Relaxed point defects in Ba3CuZrScO7 (P4/nmm)

Each is one defect in a periodic cell, named by the atoms that it adds and removes. Nearby atoms may have rearranged, and its site needn't be the most stable one. Unless it was free, the lattice is the bulk crystal's, which may come from another functional.

Sc in place of one Zr atom (Ba24Cu8O56Sc9Zr7, charge -1), loosely relaxed in r2SCAN:
104
Lattice="11.8009 0 0 0 11.8009 0 0 0 12.1531" pbc="T T T"
Cu 7.377 1.476 0.014
Cu 1.476 7.374 0.014
Cu 7.376 7.374 0.006
O 1.478 1.475 1.77
O 7.378 1.474 1.801
O 4.431 4.432 1.769
O 10.319 4.432 1.77
O 1.475 7.373 1.801
O 7.376 7.373 1.793
O 4.431 10.322 1.768
O 10.321 10.321 1.768
Ba 10.387 1.473 2.144
Ba 1.475 4.367 2.135
Ba 7.377 4.418 2.119
Ba 4.42 7.376 2.124
Ba 10.333 7.376 2.124
Ba 7.374 10.328 2.126
Ba 1.475 10.386 2.147
Ba 4.365 1.471 2.15
O 5.912 0 3.928
O 8.844 0.004 3.93
O 5.909 2.949 3.931
O 2.955 2.962 3.943
O 8.84 2.95 3.929
O 11.794 2.958 3.941
O 0.004 5.906 3.928
O 2.948 5.909 3.931
O 5.91 5.905 3.921
O 8.845 5.908 3.924
O 0 8.841 3.933
O 2.948 8.843 3.928
O 5.905 8.843 3.925
O 8.844 8.846 3.923
O 2.958 11.795 3.946
O 11.795 11.793 3.943
Sc 1.475 1.474 4.04
Zr 7.375 1.474 4.023
Sc 4.417 4.418 3.984
Sc 10.334 4.417 3.984
Zr 1.475 7.377 4.022
Zr 7.375 7.377 4.029
Sc 4.417 10.336 3.982
Sc 10.335 10.335 3.983
Ba 4.364 1.469 6.041
Ba 10.387 1.474 6.04
Ba 1.474 4.366 6.046
Ba 1.476 10.39 6.042
O 1.474 1.478 6.096
O 7.376 1.478 6.068
O 4.435 4.431 6.084
Ba 7.377 4.428 6.062
O 10.317 4.432 6.084
O 1.476 7.377 6.068
Ba 4.425 7.371 6.055
O 7.376 7.379 6.073
Ba 10.327 7.371 6.058
O 4.436 10.311 6.083
Ba 7.373 10.331 6.055
O 10.317 10.315 6.084
Sc 1.475 1.475 8.139
Zr 4.423 4.424 8.117
Zr 10.328 4.424 8.117
Zr 4.423 10.33 8.116
Zr 10.329 10.328 8.117
Sc 7.375 1.475 8.152
O 2.96 2.958 8.232
O 5.903 2.962 8.228
O 8.849 2.96 8.232
O 11.793 2.958 8.23
O 2.962 5.904 8.229
O 5.895 5.898 8.236
O 8.855 5.897 8.232
O 11.789 5.904 8.234
Sc 1.475 7.375 8.153
Sc 7.376 7.374 8.162
O 2.964 8.846 8.233
O 11.79 8.847 8.228
O 5.897 8.854 8.232
O 8.854 8.855 8.235
O 2.958 11.792 8.228
O 5.905 11.789 8.232
O 8.848 11.789 8.229
O 11.792 11.794 8.233
Ba 4.424 1.471 10.018
Ba 10.327 1.475 10.023
Ba 1.475 4.426 10.02
Ba 7.377 4.421 10.041
Ba 4.419 7.373 10.049
Ba 10.332 7.374 10.045
Ba 1.475 10.328 10.017
Ba 7.375 10.333 10.047
O 1.475 1.478 10.364
O 7.376 1.476 10.385
O 4.427 4.423 10.356
O 10.324 4.425 10.356
O 1.475 7.376 10.385
O 7.376 7.375 10.38
O 4.427 10.322 10.354
O 10.323 10.323 10.354
Cu 1.475 1.477 12.142
Cu 4.429 4.428 12.144
Cu 10.322 4.427 12.145
Cu 4.43 10.321 12.143
Cu 10.322 10.322 12.143

Zr in place of one O atom (Ba24Cu8O55Sc8Zr9, charge +2, atomic moments summing to 1.1 μB), loosely relaxed in r2SCAN:
104
Lattice="11.8009 0 0 0 11.8009 0 0 0 12.1531" pbc="T T T"
Cu 7.364 1.485 0.033
Cu 4.423 4.425 0.008
Cu 1.502 7.365 0.028
Cu 7.461 7.463 0.042
Zr 11.536 11.464 1.216
O 10.04 10.149 1.592
O 7.309 1.581 1.836
O 4.455 4.453 1.794
O 10.271 4.622 1.784
O 1.607 7.309 1.829
O 7.415 7.413 1.848
O 4.642 10.281 1.779
Ba 4.521 1.485 2.12
Ba 9.982 2.039 2.099
Ba 1.485 4.517 2.116
Ba 10.347 7.37 2.142
Ba 2.088 9.987 2.099
Ba 7.314 4.522 2.154
Ba 4.529 7.301 2.156
Ba 7.351 10.354 2.154
O 0.033 0.014 3.173
O 2.874 2.876 3.82
O 11.776 2.908 3.844
O 8.938 0.113 3.901
O 0.104 8.934 3.862
O 2.923 11.781 3.853
O 5.932 0.029 3.979
Zr 1.461 1.459 4.049
O 5.86 2.934 3.977
O 8.76 3.095 4.039
Sc 4.419 4.419 4.026
O 0.03 5.929 3.957
O 2.933 5.859 3.98
O 5.919 5.914 3.96
O 8.895 5.979 4
O 3.096 8.76 4.041
O 5.977 8.889 4.01
O 8.906 8.902 4.027
Sc 10.329 10.335 4.035
Zr 7.366 1.508 4.106
Sc 10.332 4.52 4.091
Zr 1.503 7.365 4.093
Zr 7.411 7.408 4.096
Sc 4.529 10.333 4.108
O 1.335 1.337 5.993
O 10.506 10.497 6.013
Ba 4.452 1.486 6.141
O 7.365 1.481 6.11
O 4.426 4.421 6.092
Ba 1.485 4.452 6.135
Ba 7.363 4.455 6.135
O 10.376 4.459 6.116
O 1.466 7.372 6.098
Ba 4.453 7.361 6.131
O 7.357 7.352 6.105
Ba 10.338 7.378 6.134
Ba 7.381 10.34 6.136
O 4.459 10.373 6.12
Ba 10.266 1.551 6.156
Ba 1.549 10.266 6.157
O 2.952 2.954 8.12
Zr 4.424 4.425 8.147
O 8.868 8.871 8.073
Zr 10.345 10.346 8.087
O 5.895 0.011 8.244
O 8.864 0.007 8.174
Sc 1.473 1.473 8.213
Sc 7.372 1.486 8.216
O 8.854 2.97 8.231
O 11.796 2.953 8.201
Zr 10.335 4.433 8.169
O 0.01 5.897 8.242
O 2.956 5.897 8.241
O 8.864 5.906 8.239
Sc 1.483 7.374 8.208
Sc 7.387 7.387 8.191
O 0.007 8.865 8.176
O 2.968 8.853 8.224
O 5.904 8.864 8.236
Zr 4.429 10.336 8.173
O 2.952 11.797 8.198
O -0.001 0.002 8.331
O 5.896 2.958 8.254
O 5.899 5.9 8.272
Ba 10.34 7.365 10.012
Ba 1.487 10.297 10.048
Ba 7.355 10.34 10.006
Ba 4.403 1.491 10.065
Ba 10.305 1.489 10.054
Ba 1.489 4.412 10.063
Ba 7.376 4.438 10.063
Ba 4.434 7.374 10.062
O 10.216 10.211 10.217
O 1.618 1.613 10.319
O 7.415 1.458 10.404
O 4.391 4.401 10.369
O 10.343 4.431 10.362
O 1.462 7.409 10.398
O 7.439 7.441 10.404
O 4.429 10.338 10.358
Cu 9.947 10.028 11.932
Cu 1.372 1.33 12.131
Cu 10.323 4.552 12.143
Cu 4.563 10.323 12.138

Zr in place of one O atom (Ba24Cu8O55Sc8Zr9, charge +4), loosely relaxed in r2SCAN:
104
Lattice="11.8009 0 0 0 11.8009 0 0 0 12.1531" pbc="T T T"
Cu 1.1 0.705 0.042
Cu 7.296 1.474 0.039
Cu 4.421 4.44 0
Cu 7.381 7.387 0.036
Cu 10.492 10.517 0.014
Ba 2.549 9.559 1.227
O 1.532 7.175 1.698
O 4.832 10.423 1.691
O 7.318 1.489 1.848
O 4.435 4.437 1.791
O 10.29 4.524 1.775
O 7.397 7.365 1.841
O 10.3 10.716 1.825
Ba 10.015 1.791 1.999
Ba 4.491 1.499 2.061
Ba 1.494 4.524 2.074
Ba 4.66 7.138 2.108
Ba 10.307 7.341 2.058
Ba 7.442 10.336 2.082
Ba 7.362 4.455 2.151
Zr 0.434 11.072 2.487
O 2.281 11.714 3.287
O 0.281 9.297 3.44
O 3.114 8.794 3.619
O 2.985 2.839 3.825
O 0.105 3.075 3.828
O 11.465 0.36 3.877
O 11.735 6.12 3.923
O 8.999 8.755 3.907
O 5.662 0.181 4.011
O 8.858 2.933 3.974
O 5.915 3.025 3.953
Sc 10.326 4.499 4.04
O 2.885 5.891 3.961
O 5.881 5.949 3.997
O 8.821 5.884 3.966
Zr 1.546 7.422 3.951
O 6.031 8.955 3.995
Sc 4.537 10.269 3.989
Zr 7.29 1.51 4.115
Sc 4.425 4.411 4.053
Zr 7.421 7.377 4.099
O 8.622 11.698 4.067
Zr 1.454 1.644 4.206
Sc 10.076 10.366 4.179
O 1.46 7.575 5.955
O 4.29 10.363 6.023
O 1.525 1.441 6.113
O 7.339 1.536 6.123
O 4.378 4.382 6.1
Ba 7.373 4.442 6.143
O 10.358 4.42 6.091
Ba 4.443 7.366 6.124
O 7.416 7.404 6.099
O 10.394 10.305 6.103
Ba 4.472 1.522 6.225
Ba 10.226 1.546 6.194
Ba 1.468 4.539 6.176
Ba 10.315 7.346 6.175
Ba 1.472 10.338 6.174
Ba 7.311 10.348 6.206
O 2.949 5.925 8.142
Zr 4.414 10.339 8.123
O 8.867 0.02 8.224
Sc 7.357 1.497 8.242
O 11.781 2.948 8.238
Zr 4.411 4.434 8.166
Zr 10.325 4.442 8.165
O 0.015 5.905 8.155
O 5.892 5.902 8.221
O 8.867 5.922 8.235
Sc 1.473 7.393 8.152
Sc 7.376 7.384 8.205
O 2.943 8.874 8.213
O 5.877 8.859 8.169
O 8.847 8.883 8.241
O 11.791 8.864 8.214
Zr 10.324 10.34 8.19
O 0.005 11.794 8.233
O 5.891 11.796 8.194
O 2.947 0.005 8.266
Sc 1.464 1.486 8.311
O 2.929 2.97 8.278
O 5.865 2.956 8.272
O 8.842 2.982 8.254
Ba 4.443 7.377 10.015
Ba 10.321 7.389 10.048
Ba 1.456 10.293 9.99
Ba 7.414 10.326 10.035
Ba 4.391 1.489 10.088
Ba 10.314 1.512 10.081
Ba 1.466 4.403 10.061
Ba 7.364 4.451 10.074
O 1.461 7.359 10.307
O 4.475 10.313 10.315
O 7.349 1.464 10.414
O 4.393 4.478 10.366
O 10.358 4.472 10.355
O 7.361 7.4 10.404
O 10.355 10.315 10.383
O 1.428 1.477 10.491
Cu 4.892 10.434 12.03
Cu 10.33 4.512 12.139
Cu 1.431 7.142 12.052

Zr in place of one O atom (Ba24Cu8O55Sc8Zr9, charge +6), loosely relaxed in r2SCAN:
104
Lattice="11.8009 0 0 0 11.8009 0 0 0 12.1531" pbc="T T T"
Cu 7.363 1.484 0.012
Cu 4.433 4.435 0.004
Cu 7.389 7.424 0
Cu 1.464 1.495 0.119
Cu 10.336 10.337 0.151
O 10.326 4.444 1.685
O 4.445 10.343 1.671
O 7.369 1.453 1.789
O 4.362 4.348 1.778
O 1.45 7.347 1.773
O 7.472 7.465 1.794
O 1.27 1.217 1.85
O 10.528 10.525 1.937
Ba 4.484 1.462 2.042
Ba 10.209 1.561 2.03
Ba 1.462 4.47 2.035
Ba 1.564 10.203 2.015
Ba 7.372 4.494 2.059
Ba 4.503 7.363 2.052
Ba 10.323 7.426 2.097
Ba 7.445 10.33 2.101
O 5.913 0.001 3.849
Zr 1.498 1.494 3.78
O 0.003 5.889 3.844
O 3.046 8.741 3.83
Zr 7.304 1.489 3.942
O 5.853 2.924 3.881
O 11.775 2.897 3.885
O 8.757 3.036 3.859
Sc 4.429 4.424 3.942
Sc 10.314 4.476 3.9
O 2.929 5.841 3.865
O 5.931 5.926 3.899
O 8.891 5.973 3.888
Zr 1.486 7.272 3.914
O 5.979 8.888 3.865
Sc 4.497 10.317 3.877
O 2.919 11.777 3.92
O 8.931 0.089 3.974
O 2.892 2.887 4.048
Zr 7.416 7.417 4.019
O 0.091 8.91 3.961
O 8.951 8.946 4.081
Sc 10.395 10.389 4.05
O 0.216 0.171 4.731
Ba 1.871 9.794 5.803
Ba 9.858 1.816 5.854
Ba 4.485 1.487 6.02
O 7.262 1.486 6.04
Ba 1.483 4.477 6.02
Ba 7.304 4.5 6.003
O 1.479 7.253 6.022
Ba 4.504 7.302 6.006
O 4.494 10.3 6.034
O 4.455 4.453 6.063
O 10.309 4.475 6.057
O 7.359 7.382 6.065
Ba 10.348 7.399 6.058
Ba 7.366 10.351 6.061
O 10.633 10.633 6.392
Zr 0.365 0.199 6.792
O 0.361 2.164 7.216
O 2.318 0.065 7.515
Sc 7.325 1.481 8.146
Zr 4.478 4.485 8.098
Zr 10.245 4.503 8.093
Sc 1.462 7.327 8.137
Zr 4.43 10.307 8.072
O 5.67 0.148 8.22
O 8.974 2.873 8.194
O 3.039 2.964 8.227
O 0.115 5.69 8.22
O 2.994 5.927 8.245
O 5.91 5.947 8.202
O 8.883 5.898 8.25
Sc 7.347 7.398 8.163
O 8.81 8.823 8.172
O 2.898 8.905 8.172
O 5.969 3.042 8.252
O 11.712 8.768 8.312
O 5.864 8.944 8.25
O 8.718 11.711 8.334
Zr 10.183 10.228 8.414
Sc 1.717 1.66 8.65
O 11.686 11.775 8.734
Ba 4.43 7.376 10.044
Ba 7.341 4.473 10.071
Ba 10.302 7.307 10.135
Ba 1.462 10.113 10.111
Ba 7.249 10.322 10.135
Ba 10.09 1.487 10.174
Ba 4.646 1.617 10.197
O 10.498 4.247 10.249
Ba 1.597 4.651 10.192
O 4.195 10.537 10.238
O 7.348 1.526 10.386
O 4.483 4.493 10.363
O 1.491 7.378 10.371
O 7.351 7.393 10.365
O 10.113 10.125 10.536
O 1.661 1.822 10.573
Cu 4.335 10.428 12.043
Cu 10.416 4.357 12.058
Cu 1.473 7.365 12.15

Zr in place of one O atom (Ba24Cu8O55Sc8Zr9, charge +3, atomic moments summing to 0.4 μB), loosely relaxed in r2SCAN:
104
Lattice="11.8009 0 0 0 11.8009 0 0 0 12.1531" pbc="T T T"
Cu 7.293 1.476 0.042
Cu 4.423 4.438 0.001
Cu 7.382 7.389 0.036
Cu 10.538 10.511 0.027
Cu 1.112 0.895 0.135
Ba 2.559 9.49 1.198
O 1.545 7.126 1.703
O 4.837 10.456 1.687
O 4.447 4.435 1.793
O 10.279 4.537 1.788
O 7.397 7.364 1.84
O 7.308 1.489 1.852
O 10.283 10.738 1.852
Ba 10.038 1.779 2.023
Ba 4.467 1.493 2.058
Ba 1.475 4.485 2.079
Ba 4.665 7.116 2.118
Ba 10.324 7.363 2.061
Ba 7.453 10.351 2.083
Ba 7.366 4.455 2.158
Zr 0.47 11.054 2.417
O 2.305 11.653 3.317
O 0.277 9.264 3.421
O 3.126 8.761 3.63
O 2.986 2.831 3.832
O 11.481 0.34 3.865
O 0.094 3.088 3.887
O 11.722 6.124 3.937
O 8.993 8.769 3.904
O 5.661 0.182 4.022
O 8.844 2.949 3.992
O 5.914 3.03 3.958
Sc 10.32 4.508 4.045
O 2.882 5.878 3.978
O 8.813 5.895 3.975
O 5.882 5.953 4.006
Zr 1.541 7.415 3.954
O 6.024 8.961 3.986
Sc 4.518 10.277 3.973
Zr 7.285 1.512 4.116
Sc 4.42 4.406 4.051
Zr 7.42 7.39 4.097
O 8.627 11.711 4.082
Zr 1.44 1.618 4.168
Sc 10.103 10.382 4.157
O 1.458 7.573 5.961
O 4.291 10.35 6.017
O 1.527 1.422 6.083
O 7.332 1.545 6.127
O 4.386 4.382 6.101
Ba 7.372 4.446 6.139
O 10.341 4.437 6.102
Ba 4.435 7.372 6.116
O 7.414 7.412 6.098
O 10.397 10.294 6.095
Ba 4.462 1.519 6.212
Ba 10.237 1.547 6.18
Ba 1.462 4.526 6.164
Ba 10.318 7.355 6.173
Ba 1.468 10.34 6.161
Ba 7.315 10.353 6.193
O 2.951 5.927 8.139
Zr 4.411 10.338 8.118
O 2.957 0.009 8.235
O 8.864 0.021 8.213
Sc 7.357 1.498 8.239
O 11.78 2.951 8.225
Zr 4.409 4.437 8.161
Zr 10.323 4.444 8.169
O 0.012 5.905 8.159
O 5.892 5.903 8.223
O 8.866 5.926 8.244
Sc 1.472 7.394 8.164
Sc 7.376 7.388 8.202
O 2.947 8.871 8.226
O 5.878 8.859 8.169
O 8.845 8.883 8.237
O 11.788 8.861 8.225
Zr 10.326 10.341 8.186
O 5.893 11.795 8.188
O 11.799 11.796 8.203
Sc 1.463 1.48 8.291
O 2.928 2.975 8.259
O 5.863 2.957 8.276
O 8.838 2.985 8.259
Ba 4.437 7.378 10.006
Ba 7.422 10.334 10.042
Ba 1.44 10.351 10.019
Ba 4.377 1.485 10.082
Ba 10.333 1.5 10.088
Ba 1.461 4.374 10.073
Ba 7.363 4.45 10.072
Ba 10.33 7.398 10.057
O 1.46 7.33 10.313
O 4.48 10.332 10.312
O 1.442 1.429 10.424
O 7.351 1.463 10.415
O 4.385 4.474 10.366
O 10.356 4.469 10.362
O 7.358 7.405 10.404
O 10.333 10.333 10.372
Cu 4.894 10.481 12.03
Cu 1.42 7.082 12.056
Cu 10.323 4.515 12.15

Zr in place of one O atom (Ba24Cu8O55Sc8Zr9, charge +1, atomic moments summing to 1.7 μB), loosely relaxed in r2SCAN:
104
Lattice="11.8009 0 0 0 11.8009 0 0 0 12.1531" pbc="T T T"
Cu 7.351 1.498 0.033
Cu 4.421 4.422 0.012
Cu 1.506 7.351 0.033
Cu 7.451 7.452 0.039
Zr 11.643 11.643 1.098
O 10.155 10.159 1.671
O 7.289 1.582 1.837
O 4.46 4.46 1.798
O 10.248 4.607 1.79
O 1.589 7.289 1.836
O 7.412 7.412 1.843
O 4.608 10.249 1.791
Ba 4.494 1.471 2.107
Ba 9.978 1.986 2.112
Ba 1.473 4.497 2.111
Ba 10.359 7.392 2.136
Ba 1.985 9.98 2.106
Ba 7.391 10.36 2.137
Ba 7.311 4.522 2.156
Ba 4.523 7.308 2.158
O 0.041 0.04 3.151
O 2.878 2.877 3.835
O 8.919 0.111 3.911
O 11.771 2.92 3.87
O 0.111 8.917 3.906
O 2.921 11.772 3.869
O 5.926 0.02 3.969
Zr 1.452 1.452 4.024
O 5.851 2.931 3.985
O 8.745 3.094 4.044
Sc 4.416 4.416 4.021
O 0.021 5.926 3.967
O 2.933 5.851 3.99
O 5.921 5.918 3.963
O 8.891 5.983 3.997
O 3.092 8.746 4.044
O 5.982 8.89 3.999
O 8.908 8.908 4.014
Sc 10.356 10.356 3.966
Zr 7.35 1.505 4.104
Sc 10.324 4.517 4.079
Zr 1.505 7.348 4.103
Zr 7.415 7.415 4.085
Sc 4.517 10.324 4.082
O 1.321 1.321 5.978
O 10.498 10.495 6.007
Ba 4.44 1.475 6.132
O 7.351 1.475 6.112
Ba 10.261 1.546 6.149
Ba 1.476 4.44 6.13
O 4.427 4.423 6.095
Ba 7.362 4.456 6.127
O 10.361 4.47 6.115
O 1.472 7.354 6.11
Ba 4.457 7.361 6.126
O 7.359 7.359 6.102
Ba 10.342 7.393 6.12
Ba 7.394 10.342 6.121
O 4.47 10.361 6.116
Ba 1.546 10.262 6.151
O 2.949 2.949 8.113
Zr 4.42 4.42 8.147
O 8.869 8.869 8.08
Zr 10.347 10.345 8.085
O 8.865 0.006 8.181
Sc 1.467 1.466 8.196
Sc 7.37 1.484 8.219
O 8.85 2.972 8.227
O 11.793 2.957 8.179
Zr 10.332 4.439 8.165
O 2.958 5.893 8.249
O 8.859 5.906 8.243
Sc 1.484 7.37 8.218
Sc 7.387 7.387 8.188
O 2.972 8.85 8.227
O 0.006 8.864 8.182
O 5.906 8.859 8.242
Zr 4.438 10.332 8.167
O 2.957 11.793 8.181
O 5.897 0.007 8.253
O 5.893 2.957 8.254
O 0.008 5.896 8.253
O 5.898 5.897 8.267
O 11.796 11.796 8.328
Ba 10.339 7.377 10.021
Ba 7.378 10.338 10.021
Ba 4.388 1.478 10.065
Ba 10.319 1.496 10.067
Ba 1.479 4.389 10.065
Ba 7.373 4.435 10.064
Ba 4.435 7.372 10.064
Ba 1.494 10.318 10.068
O 1.578 1.579 10.277
O 10.2 10.196 10.253
O 7.403 1.47 10.402
O 4.389 4.393 10.37
O 10.335 4.428 10.363
O 1.473 7.401 10.402
O 7.431 7.432 10.402
O 4.428 10.334 10.363
Cu 10.038 10.037 12.008
Cu 1.493 1.491 12.145
Cu 10.309 4.536 12.15
Cu 4.536 10.308 12.15

Zr in place of one O atom (Ba24Cu8O55Sc8Zr9, charge +5, atomic moments summing to 0.6 μB), loosely relaxed in r2SCAN:
104
Lattice="11.8009 0 0 0 11.8009 0 0 0 12.1531" pbc="T T T"
Cu 7.315 1.473 0.04
Cu 4.42 4.447 0.001
Cu 7.382 7.382 0.04
Ba 2.581 9.608 1.192
O 1.524 7.241 1.711
O 4.857 10.411 1.692
O 4.432 4.451 1.793
O 10.285 4.522 1.774
O 7.401 7.354 1.845
O 10.29 10.776 1.785
O 7.335 1.493 1.851
Ba 4.523 1.541 2.045
Ba 10.007 1.789 2.023
Ba 7.362 4.458 2.149
Ba 1.503 4.569 2.069
Ba 4.669 7.151 2.117
Ba 10.293 7.308 2.064
Ba 7.458 10.326 2.08
Zr 0.376 10.977 2.542
O 2.184 0.105 2.909
O 0.195 9.285 3.533
O 3.042 8.904 3.603
O 2.972 2.863 3.832
O 0.091 3.036 3.766
O 11.768 6.098 3.916
O 8.981 8.75 3.89
O 5.646 0.187 4.002
O 11.48 0.27 3.955
O 8.857 2.931 3.99
O 5.909 3.022 3.954
Sc 10.328 4.492 4.043
O 2.918 5.937 3.953
O 5.893 5.941 4.005
O 8.841 5.88 3.976
Zr 1.556 7.427 3.965
O 6.028 8.928 4.007
Sc 4.58 10.25 3.999
Zr 7.284 1.508 4.124
Sc 4.435 4.418 4.06
Zr 7.428 7.36 4.113
O 8.615 11.701 4.068
Zr 1.446 1.655 4.164
Sc 10.035 10.351 4.246
O 1.471 7.562 5.965
O 4.286 10.371 6.024
O 1.55 1.398 6.081
O 7.337 1.52 6.129
O 4.375 4.386 6.104
O 10.387 4.406 6.086
Ba 4.457 7.352 6.149
O 7.435 7.408 6.11
O 10.349 10.278 6.146
Ba 4.476 1.525 6.224
Ba 10.215 1.539 6.201
Ba 7.374 4.434 6.155
Ba 1.483 4.54 6.177
Ba 10.323 7.338 6.185
Ba 1.459 10.312 6.209
Ba 7.312 10.341 6.234
O 2.946 5.912 8.148
Zr 4.42 10.335 8.123
O 8.864 0.012 8.241
Sc 7.351 1.495 8.245
O 11.79 2.937 8.232
O 8.842 2.978 8.24
Zr 4.414 4.428 8.174
Zr 10.331 4.438 8.161
O 0.016 5.9 8.158
O 5.891 5.9 8.22
O 8.875 5.915 8.231
Sc 1.478 7.377 8.161
Sc 7.382 7.378 8.217
O 0 8.861 8.214
O 2.953 8.862 8.207
O 5.885 8.862 8.175
Zr 10.324 10.335 8.22
O 0.011 11.791 8.239
O 5.892 11.791 8.204
Sc 1.465 1.478 8.256
O 2.928 2.957 8.276
O 5.866 2.951 8.271
O 8.854 8.876 8.287
O 2.943 11.797 8.275
Ba 4.45 7.366 10.025
Ba 1.485 10.254 9.96
Ba 4.399 1.486 10.086
Ba 10.272 1.54 10.053
Ba 1.469 4.401 10.066
Ba 7.364 4.448 10.08
Ba 10.325 7.368 10.061
Ba 7.407 10.32 10.053
O 1.464 7.356 10.315
O 4.463 10.307 10.324
O 7.36 1.465 10.415
O 4.393 4.468 10.366
O 10.359 4.454 10.351
O 7.356 7.384 10.408
O 10.395 10.317 10.4
O 1.464 1.505 10.54
Cu 4.915 10.44 12.031
Cu 0.916 0.691 12.066
Cu 10.329 4.499 12.138
Cu 1.421 7.176 12.064
Cu 10.614 10.637 12.144

Zr in place of one O atom (Ba24Cu8O55Sc8Zr9, charge -1, atomic moments summing to 0.7 μB), loosely relaxed in r2SCAN:
104
Lattice="11.8009 0 0 0 11.8009 0 0 0 12.1531" pbc="T T T"
Cu 1.562 1.532 0.048
Cu 7.357 1.492 0.034
Cu 4.424 4.424 0.008
Cu 10.31 4.529 0.009
Cu 1.495 7.354 0.033
Cu 7.427 7.424 0.037
Cu 4.529 10.311 0.009
Zr 11.704 11.72 1.081
O 10.184 10.158 1.72
O 7.272 1.583 1.844
O 4.467 4.469 1.796
O 10.227 4.6 1.807
O 1.579 7.275 1.843
O 7.404 7.404 1.841
O 4.598 10.228 1.807
Ba 4.475 1.453 2.095
Ba 9.995 1.921 2.103
Ba 1.452 4.476 2.097
Ba 10.371 7.42 2.116
Ba 1.917 9.996 2.104
Ba 7.425 10.374 2.113
Ba 7.32 4.514 2.154
Ba 4.514 7.323 2.154
O 0.051 0.056 3.222
O 2.888 2.887 3.835
O 8.896 0.094 3.929
O 11.787 2.945 3.906
O 0.097 8.897 3.934
Sc 10.366 10.364 3.925
O 2.942 11.785 3.902
O 5.926 0.016 3.971
Zr 1.451 1.452 4.023
O 5.854 2.939 3.997
O 8.745 3.086 4.045
Sc 4.413 4.414 4.009
O 0.016 5.926 3.974
O 2.939 5.855 3.995
O 5.917 5.917 3.956
O 8.878 5.975 3.998
O 3.085 8.746 4.044
O 5.975 8.878 3.996
O 8.9 8.899 4.017
Zr 7.342 1.505 4.093
Sc 10.32 4.509 4.057
Zr 1.505 7.342 4.095
Zr 7.415 7.415 4.074
Sc 4.51 10.321 4.055
O 1.322 1.322 5.983
O 10.493 10.494 6.004
Ba 4.433 1.465 6.123
O 7.345 1.477 6.108
Ba 1.464 4.433 6.125
O 4.428 4.43 6.09
Ba 7.363 4.455 6.118
O 10.345 4.479 6.113
O 1.479 7.344 6.109
Ba 4.455 7.364 6.118
O 7.349 7.35 6.098
Ba 10.343 7.401 6.106
O 4.478 10.346 6.112
Ba 7.402 10.344 6.105
Ba 10.264 1.538 6.152
Ba 1.539 10.264 6.151
O 2.949 2.949 8.1
Zr 4.415 4.416 8.143
O 8.865 8.865 8.062
Zr 10.346 10.345 8.089
O 5.897 0.006 8.246
O 8.857 0.006 8.168
Sc 1.466 1.466 8.21
Sc 7.366 1.486 8.224
O 5.891 2.961 8.241
O 8.841 2.98 8.216
O 11.793 2.966 8.16
Zr 10.328 4.444 8.167
O 0.006 5.897 8.248
O 2.96 5.891 8.244
O 8.852 5.906 8.241
Sc 1.485 7.366 8.225
Sc 7.387 7.387 8.188
O 2.981 8.841 8.216
O 0.007 8.857 8.165
O 5.907 8.853 8.241
Zr 4.444 10.327 8.166
O 2.966 11.793 8.159
O 5.895 5.895 8.263
O 11.795 11.795 8.319
Ba 10.348 7.399 10.037
Ba 7.4 10.351 10.038
Ba 4.366 1.461 10.085
Ba 10.335 1.49 10.099
Ba 1.46 4.359 10.087
Ba 7.372 4.429 10.064
Ba 4.431 7.374 10.063
Ba 1.495 10.341 10.093
O 10.183 10.176 10.23
O 1.585 1.581 10.266
O 7.379 1.498 10.391
O 4.387 4.387 10.364
O 10.324 4.438 10.362
O 1.497 7.383 10.393
O 7.419 7.418 10.398
O 4.44 10.325 10.361
Cu 10.11 10.112 12.022
